Relaxed structures: Im-3m Li(110) on Pm-3m YZn(110)

4 cells of Li(110) on 2 of YZn(110), with [1-11] along [1-11]; the film is strained by +2.3% and +2.3% in the plane and −1.8% along its normal. The learned potential PET-MAD placed the film on the substrate, for up to three pairs of terminations. DFT then relaxed up to 6 Å on each side of the interface, with the rest of the substrate held and the rest of the film rigid, and the same atoms of each slab alone.

The strained slab of Im-3m Li(110) alone (Li20), relaxed in r2SCAN+rVV10:
20
Lattice="3.5529 5.0246 0 -3.5529 5.0246 0 0 0 23.04" pbc="T T F"
Li -0.002 2.492 6.799
Li -1.777 5.006 6.798
Li 1.772 5.008 6.801
Li -0.004 7.521 6.803
Li 0.001 4.969 9.142
Li -1.778 7.482 9.139
Li 1.777 7.483 9.139
Li 0 9.994 9.142
Li 0.002 2.463 11.518
Li -1.775 4.975 11.518
Li 1.778 4.975 11.518
Li 0.002 7.488 11.518
Li 0.001 4.959 13.905
Li -1.775 7.471 13.905
Li 1.778 7.471 13.905
Li 0.001 9.984 13.905
Li -0.002 2.463 16.242
Li -1.778 4.975 16.242
Li 1.775 4.975 16.242
Li -0.002 7.487 16.242
